Relaxed structures: amorphous SiO2/HfO2 with an oxide layer of 50% Al and 50% Yb

Each slab has the added oxide between SiO2 below and HfO2 above. Learned potentials melted, quenched and relaxed it. DFT then relaxed only its middle, for up to 12 steps.

A slab (Al4Hf24O108Si24Yb4), relaxed in r2SCAN:
164
Lattice="10.5 0 0 0 10.5 0 0 0 29" pbc="T T F"
O 8.34 2.939 5.236
O 9.342 5.638 5.475
O 2.795 9.296 5.666
O 4.373 0.968 5.824
O 0.444 3.66 5.834
O 0.24 7.899 5.799
Si 9.357 4.074 5.922
O 2.63 5.498 5.94
O 7.881 7.636 6.196
O 5.598 9.187 6.246
Si 9.432 7.019 6.343
O 2.979 3.093 6.441
O 5.832 3.13 6.364
Si 4.148 9.952 6.371
O 5.072 6.774 6.534
Si 1.552 8.604 6.539
Si 7.42 2.819 6.644
Si 1.805 4.212 6.566
Si 4.413 2.364 6.672
Si 6.339 7.835 6.81
Si 3.541 6.37 6.989
O 8.438 3.956 7.32
O 2.469 7.542 7.403
O 0.802 9.751 7.402
O 7.462 1.465 7.577
O 9.897 6.681 7.883
O 1.189 4.68 8.023
O 3.784 10.035 7.964
O 4.423 2.023 8.261
O 3.766 5.393 8.263
O 6.7 7.83 8.388
Si 0.62 0.262 8.642
O 9.77 1.144 8.628
O 1.883 1.278 8.642
Si 3.447 0.871 8.825
Si 0.252 5.694 8.883
Si 8.202 1.289 9.032
Si 3.297 5.9 9.754
O 1.578 6.262 9.835
O 7.646 0.085 9.866
O 8.275 2.649 9.928
O 4.375 7.139 9.879
Si 6.016 7.413 9.85
O 0.67 9.934 10.046
O 9.682 5.272 10.056
O 6.868 6.02 10.137
O 3.775 0.767 10.406
O 3.506 4.786 10.862
Si 8.215 5.653 10.95
O 6.251 8.461 11.007
O 6.224 2.145 11.426
Si 7.728 2.735 11.441
Si 0.727 9.705 11.658
Yb 6.797 10.268 11.692
O 7.78 4.313 11.79
Yb 0.375 6.31 11.948
O 8.841 6.736 11.911
Si 3.375 0.741 11.967
Yb 4.731 3.554 11.992
O 0.929 8.194 12.024
O 2.06 10.435 12.261
O 9.964 10.383 12.428
O 8.451 1.857 12.593
O 3.125 2.228 12.641
O 4.729 0.192 12.681
Si 9.688 1.16 13.448
O 0.406 2.209 13.438
O 4.811 4.668 13.66
O 0.569 5.55 13.818
O 6.857 10.326 13.921
Al 1.986 2.297 14.09
Si 5.444 0.591 14.165
O 5.571 2.211 14.22
O 2.363 3.965 14.84
O 9.248 0.645 14.916
Si 3.837 4.899 14.874
O 3.329 6.38 14.998
Si 0.889 4.901 15.208
O 4.629 10.232 15.23
O 2.268 1.085 15.264
O 7.502 5.025 15.441
Hf 6.438 3.406 15.716
Yb 7.744 9.994 15.847
O 10.294 3.958 15.905
O 9.149 8.012 15.929
O 6.652 7.773 16.049
Al 8.021 6.585 16.085
O 1.704 8.432 16.086
O 4.711 4.4 16.184
Hf 2.958 10.079 16.221
O 1.163 5.876 16.52
Al 2.739 6.997 16.487
O 6.385 1.362 16.552
O 4.112 8.22 16.921
Hf 0.059 8.513 17.235
Si 5.668 8.025 17.317
O 6.56 3.638 17.728
O 8.731 6.046 17.708
O 9.091 10.096 17.843
O 1.232 10.19 17.838
O 3.837 0.223 17.899
O 1.129 2.763 17.912
Hf 10.272 4.501 17.858
O 3.312 6.056 17.923
Al 5.211 1.402 17.967
O 9.079 2.863 18.106
O 6.366 9.316 18.069
O 4.107 2.87 18.277
O 5.958 6.714 18.305
Hf 10.367 1.26 18.414
Hf 4.895 4.765 18.375
O 0.763 7.512 18.749
O 6.428 1.275 19.288
Hf 7.545 3.033 19.449
O 1.122 4.751 19.384
Hf 7.676 10.055 19.434
Hf 2.411 2.948 19.482
Hf 7.669 6.281 19.483
Hf 2.586 10.182 19.508
Hf 2.235 6.449 19.562
O 1.152 1.2 19.893
O 6.337 4.724 19.86
O 8.89 4.712 19.938
O 8.384 8.19 19.906
O 8.903 1.164 19.967
O 3.593 4.724 20.02
O 3.273 8.288 19.965
O 3.623 1.25 20.114
O 2.371 2.977 21.63
O 7.623 2.977 21.62
O 2.372 6.476 21.631
O 7.624 6.476 21.62
O 2.371 9.979 21.631
O 7.622 9.978 21.621
O 4.897 2.972 21.826
O 10.15 2.974 21.821
O 4.897 6.471 21.824
O 10.151 6.474 21.819
O 4.897 9.972 21.826
O 10.149 9.972 21.822
Hf 3.784 1.223 22.118
Hf 9.036 1.223 22.106
Hf 3.784 4.722 22.117
Hf 9.036 4.723 22.105
Hf 3.785 8.222 22.116
Hf 9.037 8.222 22.105
Hf 1.119 2.972 23.213
Hf 6.373 2.971 23.207
Hf 1.119 6.472 23.213
Hf 6.373 6.471 23.206
Hf 1.119 9.972 23.213
Hf 6.373 9.971 23.208
O 2.413 1.226 23.59
O 5.226 1.222 23.639
O 7.666 1.225 23.578
O 10.473 1.222 23.633
O 2.413 4.723 23.589
O 5.226 4.722 23.638
O 7.666 4.724 23.576
O 10.472 4.724 23.635
O 2.414 8.225 23.587
O 5.226 8.221 23.638
O 7.665 8.224 23.575
O 10.472 8.221 23.635

A slab (Al4Hf24O108Si24Yb4), relaxed in r2SCAN:
164
Lattice="10.5 0 0 0 10.5 0 0 0 29" pbc="T T F"
O 6.88 1.986 5.399
O 9.453 3.037 5.389
O 0.9 5.006 5.492
O 8.8 5.603 5.613
O 7.811 8.13 5.634
O 8.746 0.333 5.772
O 3.539 5.602 5.79
O 6.226 5.941 5.892
Si 8.409 1.913 5.975
Si 9.922 4.499 6.009
O 1.839 7.519 6.003
O 4.389 0.881 6.051
O 4.967 3.49 6.098
Si 7.684 6.596 6.235
Si 5.539 1.998 6.322
Si 2.026 5.938 6.256
O 10.185 8.838 6.321
O 2.057 10.131 6.303
Si 4.941 5.082 6.409
Si 8.664 9.329 6.382
Si 1.22 8.806 6.746
Si 3.386 0.126 7.093
O 8.416 2.32 7.546
O 10.035 4.465 7.638
O 7.998 6.759 7.85
O 3.985 9.291 7.779
O 5.978 1.661 7.868
O 1.813 5.718 7.857
O 8.048 9.364 7.902
O 4.933 5.23 8.012
O 3.024 1.074 8.336
O 1.68 3.224 8.435
O 1.264 8.725 8.367
Si 0.859 4.606 8.552
O 5.887 7.891 8.561
Si 7.259 2.281 8.661
Si 7.469 8.053 8.702
Si 4.512 8.521 9.08
Si 2.814 2.394 9.237
O 6.756 3.698 9.273
Si 5.273 4.393 9.327
O 4.169 3.231 9.506
O 7.797 1.266 9.775
Si 0.644 8.972 9.838
O 9.668 9.699 9.909
O 0.694 5.016 10.107
O 3.402 7.858 10.096
O 7.813 7.816 10.276
O 5.112 9.439 10.37
O 5.224 5.508 10.468
O 1.623 10.046 10.541
Si 8.987 0.536 10.578
O 10.278 1.529 10.699
O 2.343 2.013 10.743
O 0.593 7.605 10.664
Si 1.221 0.96 11.226
Si 0.414 6.113 11.291
Si 4.115 8.654 11.425
O 9.306 5.99 11.555
Si 8.131 7.07 11.686
O 8.318 0.266 12.023
Si 5.338 5.959 12.002
O 6.899 6.221 12.313
O 4.603 7.375 12.319
O 3.69 9.786 12.479
O 1.2 5.951 12.687
O 1.079 0.706 12.795
O 6.007 1.812 12.784
O 8.485 8.183 12.816
O 4.763 4.759 12.883
Al 4.644 0.535 13.184
Al 5.022 3.16 13.35
O 3.622 2.009 13.432
Hf 7.548 0.843 13.715
Al 10.405 0.895 13.999
O 9.081 2.083 13.965
O 5.786 10.246 14.312
Si 8.84 8.456 14.369
O 9.248 10.045 14.455
Yb 1.294 6.312 14.77
O 9.953 7.415 14.893
Hf 2.627 2.652 15.052
O 5.12 3.26 15.098
O 0.83 1.844 15.168
O 7.567 8.083 15.354
O 7.489 4.265 15.732
O 2.357 4.509 15.741
O 7.294 1.702 15.827
O 10.27 4.921 15.891
O 2.615 7.651 15.854
Yb 9.541 2.946 15.975
Si 6.41 3.098 16.04
Yb 5.486 8.841 15.976
Yb 8.491 6.084 16.053
O 3.299 1.565 16.412
O 4.013 9.554 17.33
O 9.288 0.364 17.432
O 5.888 7.226 17.492
O 5.934 2.798 17.572
O 0.737 2.865 17.616
O 0.771 6.702 17.632
Hf 1.732 4.794 17.66
Hf 2.388 8.187 17.73
O 6.619 9.777 17.746
O 1.35 10.005 17.841
Hf 2.203 1.338 18.016
O 8.575 3.062 17.95
Hf 7.596 1.208 18.06
O 8.374 6.523 18.079
O 3.195 6.103 18.213
Al 7.329 8.079 18.348
O 3.043 3.441 18.539
O 8.854 8.598 19.133
Hf 4.898 9.898 19.131
Hf 10.148 10.116 19.112
Hf 4.818 2.92 19.241
Hf 4.862 6.59 19.161
Hf 10.043 6.807 19.206
O 3.699 1.058 19.268
Hf 10.002 2.842 19.276
O 3.671 8.285 19.418
O 0.41 4.802 19.489
O 6.143 1.236 19.645
O 8.817 1.192 19.704
O 0.881 1.332 19.699
O 5.661 4.758 19.66
O 0.824 8.297 19.699
O 6.21 8.202 19.763
O 4.881 3.022 21.345
O 10.13 3.017 21.336
O 4.881 6.522 21.344
O 10.129 6.521 21.337
O 4.882 10.025 21.344
O 10.131 10.022 21.341
O 2.161 3.024 21.532
O 7.41 3.025 21.538
O 2.16 6.522 21.536
O 7.41 6.525 21.544
O 2.162 10.021 21.535
O 7.412 10.027 21.539
Hf 1.046 1.271 21.817
Hf 6.296 1.275 21.828
Hf 1.048 4.771 21.819
Hf 6.298 4.774 21.829
Hf 1.048 8.272 21.82
Hf 6.299 8.276 21.827
Hf 3.632 3.022 22.927
Hf 8.886 3.022 22.925
Hf 3.635 6.521 22.928
Hf 8.888 6.522 22.928
Hf 3.634 10.022 22.927
Hf 8.885 10.024 22.927
O 2.489 1.274 23.343
O 4.932 1.272 23.304
O 10.184 1.273 23.297
O 2.489 4.772 23.349
O 4.932 4.773 23.303
O 10.184 4.77 23.293
O 2.49 8.273 23.35
O 4.932 8.271 23.3
O 10.184 8.267 23.296
O 7.74 1.275 23.352
O 7.742 4.773 23.354
O 7.742 8.278 23.354

A slab (Al4Hf24O108Si24Yb4), relaxed in r2SCAN:
164
Lattice="10.5 0 0 0 10.5 0 0 0 29" pbc="T T F"
O 8.882 0.385 5.059
O 0.942 1.291 5.153
O 3.593 0.827 5.286
O 0.524 9.231 5.282
O 6.196 0.616 5.372
O 0.556 6.672 5.514
Si 10.387 0.167 5.639
O 2.601 3.229 5.795
Si 7.65 1.052 5.905
Si 2.325 1.642 5.895
O 7.774 2.646 5.852
O 9.667 4.363 6.011
O 2.803 8.039 6.018
Si 1.197 8.036 6.135
O 5.389 7.23 6.201
Si 4.857 0.524 6.27
O 7.023 5.058 6.275
Si 8.195 3.984 6.631
O 4.294 5.002 6.606
Si 0.125 5.529 6.58
Si 5.708 5.776 6.863
Si 4.173 8.086 6.879
Si 2.924 4.26 7.01
O 4.696 9.592 6.971
O 10.269 0.291 7.25
O 1.544 5.079 7.24
O 7.701 0.554 7.457
O 2.305 1.253 7.499
O 4.858 1.587 7.528
O 9.619 6.216 7.674
O 0.794 8.129 7.732
O 8.339 3.732 8.228
O 8.791 8.791 8.154
Si 8.999 10.402 8.16
Si 3.509 1.893 8.405
O 3.242 3.494 8.415
O 3.883 7.493 8.373
Si 9.894 7.629 8.41
O 5.988 5.991 8.451
Si 5.008 6.91 9.369
O 9.126 0.393 9.705
O 3.538 1.351 9.928
Si 8.32 3.795 9.851
O 10.314 7.257 9.908
O 5.865 8.106 10.013
O 1.046 0.883 10.321
O 8.521 5.315 10.341
O 9.557 2.863 10.383
O 4.23 6.022 10.461
O 6.934 3.261 10.581
Si 10.018 1.331 10.693
Si 2.514 0.683 10.988
Si 9.299 6.589 10.983
O 8.296 7.88 11.138
Si 6.75 8.238 11.36
O 3.054 9.756 11.448
O 2.435 4.406 11.65
Si 3.259 5.765 11.699
O 6.57 9.691 12.001
Si 6.258 3.064 12.056
O 4.69 2.867 12.171
O 2.392 7.008 12.236
O 9.924 1.168 12.322
O 10.013 6.253 12.34
O 6.23 7.021 12.291
O 2.247 1.523 12.477
Al 3.056 3.146 12.665
Al 2.554 8.69 12.723
O 7.009 1.901 12.91
O 6.72 4.443 12.959
O 4.304 5.529 13.05
O 1.012 9.439 13.184
Si 5.914 5.852 13.312
Al 0.763 0.66 13.358
Yb 10.142 7.75 13.78
Hf 7.083 10.409 13.755
O 8.254 8.846 14.042
Yb 8.409 3.088 14.203
O 2.626 3.699 14.324
O 3.313 8.275 14.277
Yb 2.859 6.05 14.711
O 8.505 1.014 14.839
O 6.064 6.444 14.794
O 8.813 6.435 14.849
O 5.834 9.442 14.959
O 0.733 1.198 15.072
O 0.905 6.538 15.105
O 10.178 3.838 15.222
Hf 7.378 7.77 15.567
Hf 1.484 2.992 15.73
O 7.203 3.499 15.727
O 10.309 8.917 15.802
Hf 4.149 8.605 16.044
Hf 10.029 5.641 16.243
Hf 9.539 0.321 16.428
O 3.81 6.633 16.442
O 7.896 9.694 16.756
O 1.344 4.538 17.039
O 2.964 2.53 17.111
O 8.214 6.74 17.101
Si 0.665 8.565 17.131
O 2.284 8.674 17.097
O 5.876 8.086 17.249
O 4.306 10.246 17.206
O 8.96 1.829 17.578
Hf 7.293 2.958 17.568
Al 4.109 1.387 17.764
O 5.897 1.529 17.813
O 0.137 7.143 17.813
O 9.003 4.519 17.951
Hf 6.413 9.939 18.007
O 0.418 9.976 17.982
O 6.413 4.984 18.054
Si 7.85 5.681 18.235
Yb 4.722 6.425 18.365
Hf 2.061 3.791 18.802
O 0.811 2.303 19.054
Hf 2.369 9.625 19.18
O 3.426 1.024 19.333
O 3.711 4.794 19.25
O 3.847 8.296 19.265
O 7.658 3.063 19.566
O 8.13 6.427 19.619
O 7.53 9.878 19.557
O 0.603 4.905 19.7
Hf 9.71 3.132 19.76
Hf 10.385 6.857 19.939
O 1.152 8.257 19.962
O 5.45 6.516 20.512
O 5.307 2.981 20.729
O 5.301 10.025 20.765
O 8.982 1.567 21.064
O 8.913 4.591 21.128
O 9.005 8.043 21.102
Hf 4.336 1.284 21.233
O 2.851 3.095 21.217
O 2.841 9.926 21.218
Hf 4.341 4.726 21.263
Hf 4.379 8.221 21.288
O 3.034 6.503 21.355
Hf 7.274 3.01 21.513
Hf 7.274 6.513 21.513
Hf 7.274 10.011 21.516
O 6.384 1.261 22.138
O 6.385 4.761 22.131
O 6.383 8.261 22.14
O 0.359 3.001 22.169
O 0.358 6.507 22.172
O 0.358 10.005 22.181
Hf 9.796 1.259 22.886
Hf 9.798 4.759 22.873
Hf 9.796 8.259 22.881
O 3.436 1.257 23.059
Hf 2.11 3.006 23.106
O 3.438 4.761 23.058
Hf 2.111 6.508 23.108
O 3.44 8.259 23.069
Hf 2.111 10.005 23.111
O 8.582 3.009 23.232
O 8.58 6.503 23.228
O 8.579 10.005 23.239
O 1.071 4.754 23.945
O 1.071 1.259 23.955
O 1.069 8.254 23.953

A slab (Al4Hf24O108Si24Yb4), relaxed in r2SCAN:
164
Lattice="10.5 0 0 0 10.5 0 0 0 29" pbc="T T F"
O 8.595 2.858 5.386
O 10.207 0.818 5.65
O 0.786 3.398 5.562
O 5.875 2.416 5.707
O 2.65 5.409 5.724
O 3.262 2.797 5.86
O 3.583 8.041 5.934
O 1.741 9.798 5.926
Si 10.053 2.413 5.988
O 4.184 0.282 6.146
Si 7.246 3.088 6.287
Si 2.167 3.931 6.265
O 9.866 8.601 6.344
Si 4.482 1.883 6.391
O 5.073 6.066 6.498
Si 3.532 6.531 6.538
O 7.477 7.368 6.535
Si 3.209 9.513 6.521
Si 0.245 10.005 6.46
O 7.181 4.684 6.569
Si 6.567 6.095 7.072
Si 8.673 8.107 7.368
O 10.048 2.59 7.598
O 7.49 2.323 7.696
O 2.063 4.099 7.899
O 4.572 2.184 7.98
O 2.935 6.519 8.058
O 3.147 9.309 8.124
O 0.291 10.341 8.05
O 8.343 9.506 8.163
Si 8.811 2.454 8.618
O 8.938 7.068 8.637
O 6.499 6.269 8.693
Si 2.335 5.307 8.97
Si 9.527 10.202 9.06
Si 3.26 8.261 9.3
O 8.972 1.144 9.484
Si 4.858 1.592 9.475
O 8.858 3.766 9.552
O 5.569 0.138 9.664
Si 7.654 6.881 9.679
O 4.718 8.167 9.836
O 1.178 5.865 9.909
O 3.453 4.639 9.956
O 3.376 1.849 10.189
O 5.493 2.917 10.241
O 7.162 8.331 10.233
O 2.119 8.087 10.335
Si 5.816 9.206 10.513
O 9.774 9.512 10.479
Si 3.95 3.309 10.741
O 7.914 5.827 10.845
Si 8.679 4.392 11.053
Si 1.536 6.798 11.272
O 7.807 3.319 11.877
O 9.996 4.697 11.886
Si 9.529 10.086 11.998
O 8.393 0.733 12.053
O 0.324 7.406 12.078
O 5.616 9.396 12.055
O 2.638 6.134 12.214
O 3.844 3.323 12.362
O 0.456 0.192 12.453
O 6.035 1.643 12.699
O 3.136 10.384 12.74
Si 7.679 1.986 12.769
O 9.027 8.91 12.995
Si 5.033 2.772 13.381
Si 1.712 10.432 13.462
Al 10.4 4.814 13.555
O 1.226 3.664 13.652
O 5.752 4.116 13.746
Hf 4.932 10.306 13.734
Al 0.102 7.864 13.767
Yb 2.857 5.295 14.143
Al 7.839 8.334 14.239
O 8.084 2.196 14.29
O 1.277 9.084 14.318
O 0.805 6.206 14.397
O 6.886 6.896 14.532
O 1.754 1.118 14.586
O 4.476 1.797 14.558
O 6.576 9.469 14.674
O 9.195 4.824 14.798
Si 1.357 2.655 14.936
Al 6.183 5.344 14.874
O 9.323 7.773 15.056
O 3.948 9.332 15.081
O 4.549 6.006 15.236
O 2.651 3.402 15.638
O 0.027 2.639 15.785
Yb 5.323 7.949 15.949
Hf 8.609 3.127 15.999
O 6.916 4.487 16.224
Hf 9.908 6.27 16.248
Yb 2.135 9.251 16.511
Hf 4.068 2.224 16.642
O 5.914 1.613 16.795
O 1.007 7.255 16.967
O 3.658 7.881 17.208
O 3.347 0.512 17.288
O 8.571 1.629 17.441
O 9.454 4.577 17.351
O 0.563 10.38 17.529
O 4.279 3.892 17.783
O 9.168 7.349 17.842
O 6.16 7.399 18.061
Yb 6.169 5.024 18.189
Hf 6.718 1.319 18.508
Hf 9.686 0.432 18.705
O 7.725 10.019 18.783
O 7.222 3.247 18.915
Hf 0.691 7.459 18.959
O 2.306 6.114 19.111
Hf 3.962 7.6 19.094
O 2.245 8.906 19.109
O 2.43 2.358 19.208
Hf 7.865 7.775 19.199
Hf 3.221 0.47 19.307
Hf 9.04 4.124 19.271
Hf 3.078 4.262 19.323
O 7.703 5.771 19.448
O 4.955 1.659 19.499
O 9.979 2.278 19.671
O 4.713 5.659 19.703
O 10.017 9.029 19.713
O 4.739 9.361 19.709
O 10.309 5.732 19.753
O 3.58 0.49 21.326
O 8.831 0.496 21.32
O 3.577 3.994 21.324
O 8.825 3.996 21.322
O 3.579 7.494 21.327
O 8.829 7.488 21.324
O 0.856 0.489 21.523
O 6.108 0.49 21.513
O 0.854 3.991 21.527
O 6.104 3.99 21.514
O 0.856 7.484 21.525
O 6.106 7.491 21.515
Hf 4.99 2.24 21.805
Hf 10.242 2.24 21.808
Hf 4.99 5.74 21.804
Hf 10.24 5.737 21.814
Hf 4.99 9.241 21.808
Hf 10.243 9.238 21.807
Hf 2.327 0.488 22.912
Hf 7.577 0.49 22.904
Hf 2.328 3.988 22.913
Hf 7.574 3.99 22.905
Hf 2.328 7.487 22.914
Hf 7.575 7.489 22.906
O 1.179 2.239 23.338
O 3.621 2.239 23.278
O 6.427 2.24 23.331
O 8.868 2.242 23.277
O 1.181 5.737 23.345
O 3.624 5.74 23.281
O 6.428 5.741 23.33
O 8.869 5.739 23.285
O 1.179 9.236 23.337
O 3.621 9.242 23.284
O 6.429 9.241 23.332
O 8.869 9.243 23.274

A slab (Al4Hf24O108Si24Yb4), relaxed in r2SCAN:
164
Lattice="10.5 0 0 0 10.5 0 0 0 29" pbc="T T F"
O 2.804 2.815 5.393
O 8.186 3.61 5.375
O 5.684 2.677 5.541
O 4.209 0.537 5.604
O 9.304 6.249 5.631
O 0.268 4.088 5.714
O 7.726 0.898 5.758
O 0.856 7.983 5.816
Si 4.201 2.12 5.966
Si 7.235 2.443 6.049
Si 9.264 4.665 6.048
O 6.186 9.282 6.037
O 3.549 8.567 6.124
O 8.827 8.846 6.057
Si 1.425 3.113 6.285
Si 9.853 7.605 6.367
Si 4.667 9.713 6.425
Si 7.643 9.903 6.45
O 0.707 1.694 6.679
Si 2.077 8.446 6.799
O 1.689 9.894 7.404
O 4.124 2.274 7.572
O 8.797 4.752 7.602
O 7.365 2.613 7.671
O 1.978 3.761 7.67
Si 0.971 0.713 7.962
O 2.145 7.383 8.032
O 10.065 7.369 7.994
O 4.688 10.034 8.013
O 7.71 10.076 8.061
Si 2.926 2.761 8.539
Si 7.881 3.848 8.589
O 10.11 0.345 8.724
O 1.993 1.491 8.969
Si 0.854 7.152 8.997
Si 8.628 0.036 9.325
O 9.287 3.419 9.485
O 0.591 5.631 9.567
Si 4.685 9.79 9.598
O 6.979 4.637 9.664
O 3.398 3.558 9.84
O 5.97 8.93 10.13
O 3.317 9.039 10.083
O 4.644 0.801 10.178
O 7.866 1.096 10.341
Si 10.311 4.4 10.314
O 0.953 8.061 10.309
O 8.676 9.247 10.275
O 1.002 3.545 11.042
Si 7.346 8.609 10.957
Si 2.067 8.938 11.098
Si 7.514 4.743 11.236
O 7.813 7.134 11.242
Si 2.641 3.547 11.288
O 9.185 5.116 11.344
O 1.243 10.2 11.709
Si 4.401 1.091 11.759
Si 7.431 1.679 11.817
O 7.673 3.232 11.758
O 3.242 2.202 12.016
O 3.097 4.808 12.144
O 5.882 1.501 12.289
O 6.506 5.379 12.285
O 7.14 9.33 12.434
O 3.923 10.218 12.412
O 2.407 8.154 12.554
Yb 9.102 6.753 12.94
O 8.355 1.166 13.067
O 0.455 5.638 13.467
Al 3.962 8.874 13.518
Yb 2.55 6.051 13.582
O 4.465 7.164 13.642
Hf 1.063 9.691 13.597
Al 5.89 6.154 13.674
O 10.228 8.366 13.679
Si 6.887 9.034 14
O 7.133 7.416 14.208
O 5.431 9.633 14.37
O 10.421 0.573 14.565
Si 8.793 0.798 14.554
O 8.77 5.273 14.662
Si 10.381 4.91 14.817
O 2.798 9.547 14.804
O 5.894 4.881 14.884
O 8.055 9.798 14.926
O 0.282 3.383 14.958
O 3.073 4.806 15.361
O 3.074 1.825 15.725
O 8.387 1.689 15.824
Hf 4.556 3.548 15.91
Hf 4.225 0.103 15.996
O 0.47 5.806 16.06
O 5.616 1.693 16.197
Yb 0.934 1.89 16.184
Hf 7.553 5.319 16.295
O 5.353 8.991 16.749
Al 7.159 1.635 17.107
Hf 2.005 5.187 17.094
Yb 8.715 9.139 17.085
O 5.942 4.369 17.17
O 8.231 6.994 17.238
O 10.357 0.058 17.319
O 8.707 4.11 17.25
O 2.889 6.936 17.443
O 7.342 0.022 17.827
O 1.153 3.329 17.751
O 3.678 3.771 17.792
O 3.872 0.132 17.99
Hf 5.674 9.524 18.512
O 7.049 2.529 18.661
Hf 5.479 3.926 19.077
Hf 0.075 0.021 19.246
Hf 8.723 3.631 19.18
O 1.868 5.324 19.216
O 6.66 8.042 19.213
O 1.796 1.214 19.349
Hf 2.444 3.184 19.346
Hf 8.18 6.856 19.334
Hf 2.735 7.143 19.345
O 7.145 5.098 19.389
O 9.401 8.796 19.351
O 1.643 9.056 19.377
Al 2.939 10.307 19.506
O 9.684 1.855 19.746
O 4.303 2.279 19.785
O 4.378 5.441 19.824
O 9.605 5.368 19.804
O 4.141 8.877 19.809
O 3.027 0.107 21.41
O 8.278 0.1 21.41
O 3.024 3.595 21.406
O 8.275 3.603 21.41
O 3.029 7.101 21.405
O 8.277 7.1 21.411
O 0.304 0.1 21.608
O 5.557 0.101 21.601
O 0.302 3.601 21.606
O 5.553 3.599 21.603
O 0.305 7.099 21.6
O 5.555 7.101 21.607
Hf 4.438 1.849 21.894
Hf 9.691 1.85 21.894
Hf 4.442 5.35 21.889
Hf 9.689 5.35 21.894
Hf 9.691 8.849 21.894
Hf 4.443 8.852 21.891
Hf 1.777 0.1 22.995
Hf 7.026 0.1 22.994
Hf 1.776 3.599 22.993
Hf 7.024 3.599 22.994
Hf 1.777 7.098 22.989
Hf 7.027 7.099 22.997
O 5.877 1.849 23.42
O 0.628 1.851 23.421
O 3.07 1.851 23.369
O 8.318 1.852 23.365
O 3.071 5.349 23.36
O 5.879 5.35 23.418
O 0.63 5.353 23.419
O 8.32 5.352 23.369
O 0.63 8.847 23.42
O 8.321 8.85 23.367
O 3.071 8.852 23.361
O 5.88 8.854 23.422

A slab (Al4Hf24O108Si24Yb4), relaxed in r2SCAN:
164
Lattice="10.5 0 0 0 10.5 0 0 0 29" pbc="T T F"
O 7.322 1.73 5.485
O 6.641 9.567 5.565
O 9.236 10.458 5.594
O 0.609 8.67 5.71
O 7.77 4.581 5.803
O 7.495 7.1 5.751
Si 7.697 0.242 6.037
O 1.306 0.767 5.953
O 10.034 6.24 6.016
O 2.22 6.694 6.21
O 4.83 7.526 6.153
Si 0.179 10.134 6.248
Si 6.352 8.117 6.297
O 3.028 2.708 6.424
Si 7.357 3.101 6.391
Si 8.454 5.959 6.393
O 4.219 4.967 6.513
Si 0.727 7.261 6.511
Si 3.73 6.478 6.777
O 5.844 3.1 7.009
Si 1.938 1.7 7.126
Si 4.263 3.494 7.18
O 8.655 2.882 7.32
O 7.672 0.173 7.671
O 0.671 2.4 7.926
O 6.643 8.289 7.88
O 0.143 10.117 7.878
O 8.443 6.073 8.026
O 0.541 7.594 8.111
O 2.887 0.908 8.212
O 3.634 6.554 8.375
Si 9.725 2.888 8.508
Si 7.491 9.409 8.68
O 3.903 3.24 8.772
Si 0.024 8.908 8.959
O 10.012 4.357 9.142
O 8.924 8.82 9.235
Si 3.458 1.779 9.445
Si 8.614 5.232 9.411
O 9.181 1.953 9.721
O 7.602 3.996 9.845
Si 4.141 6.515 9.916
O 6.667 9.87 9.972
O 4.68 1.034 10.122
O 5.743 6.514 10.157
O 0.939 9.476 10.174
O 2.187 1.593 10.479
O 3.538 5.183 10.606
O 8.314 6.272 10.628
Si 8.139 2.715 10.739
O 3.552 7.874 10.656
Si 5.978 0.492 10.9
Si 1.396 0.289 11.056
O 6.92 1.769 11.112
Si 6.853 6.473 11.37
O 0.205 0.831 11.941
Si 2.916 8.411 12.018
O 8.888 3.07 12.127
Si 3.172 4.755 12.122
O 2.477 10.019 12.088
O 1.537 4.922 12.215
O 6.789 7.789 12.278
O 5.633 10.386 12.332
O 6.49 5.24 12.401
O 1.573 7.609 12.442
O 3.667 3.239 12.555
Si 0.93 6.207 13.022
O 3.827 5.781 13.155
O 9.847 6.126 13.177
Al 5.831 8.893 13.178
O 3.986 8.529 13.274
Hf 9.961 1.951 13.354
Si 6.174 5.227 14
Si 4.067 2.967 14.142
O 8.576 0.973 14.352
O 10.402 3.591 14.441
Yb 2.871 10.486 14.389
O 4.495 1.411 14.521
O 5.419 3.845 14.458
Al 9.332 5.056 14.469
O 1.531 6.167 14.545
O 0.818 0.627 14.683
O 7.638 5.298 14.758
O 5.615 6.574 14.759
O 6.486 9.236 14.801
Yb 3.517 6.956 14.917
O 2.699 3.204 14.972
Yb 6.525 0.748 15.513
Hf 1.396 4.513 15.786
O 3.438 9.037 15.816
Hf 9.725 0.233 15.921
Yb 7.276 7.475 15.861
O 9.927 5.485 16.051
O 3.106 5.456 16.423
O 9.164 8.96 16.427
O 8.19 1.175 16.86
O 5.68 0.021 17.38
O 5.655 7.293 17.472
O 0.755 3.975 17.586
O 0.042 0.81 17.665
O 8.243 7.033 17.735
Hf 4.22 9.076 17.732
O 5.619 4.114 17.793
O 0.239 7.205 17.903
O 8.584 3.592 17.984
Hf 9.467 5.381 18.054
Hf 4.317 5.599 18.054
Al 9.415 8.471 18.194
Al 9.192 1.947 18.282
O 3.23 7.437 18.351
O 2.681 9.957 18.438
O 7.916 9.089 19.097
O 2.53 2.004 19.237
Hf 6.522 0.295 19.267
Hf 1.287 0.461 19.271
Hf 6.838 3.615 19.253
O 2.707 5.241 19.257
Hf 1.539 7.08 19.319
Hf 6.811 7.238 19.288
O 7.891 1.726 19.434
Hf 1.547 3.626 19.382
O 7.853 5.462 19.507
O 0.17 9.037 19.605
O 10.459 2.173 19.727
O 5.319 9.039 19.656
O 5.466 2.001 19.762
O 0.165 5.472 19.759
O 5.325 5.8 19.793
O 1.244 0.296 21.385
O 6.493 0.296 21.375
O 1.243 3.794 21.382
O 6.491 3.799 21.375
O 1.245 7.3 21.381
O 6.493 7.296 21.373
O 3.966 0.3 21.567
O 9.219 0.297 21.575
O 3.962 3.797 21.567
O 9.217 3.799 21.575
O 3.967 7.298 21.575
O 9.215 7.3 21.569
Hf 5.082 2.049 21.854
Hf 10.334 2.048 21.866
Hf 5.079 5.547 21.856
Hf 10.33 5.551 21.86
Hf 5.082 9.049 21.854
Hf 10.334 9.048 21.865
Hf 2.5 0.297 22.966
Hf 7.746 0.296 22.961
Hf 2.496 3.796 22.964
Hf 7.743 3.797 22.961
Hf 2.496 7.297 22.965
Hf 7.743 7.297 22.96
O 1.201 2.049 23.342
O 6.45 2.05 23.328
O 6.446 5.548 23.332
O 1.198 5.552 23.333
O 1.204 9.046 23.34
O 6.45 9.048 23.329
O 3.645 2.048 23.384
O 8.891 2.047 23.387
O 3.64 5.543 23.385
O 8.888 5.55 23.384
O 8.892 9.045 23.388
O 3.646 9.051 23.384
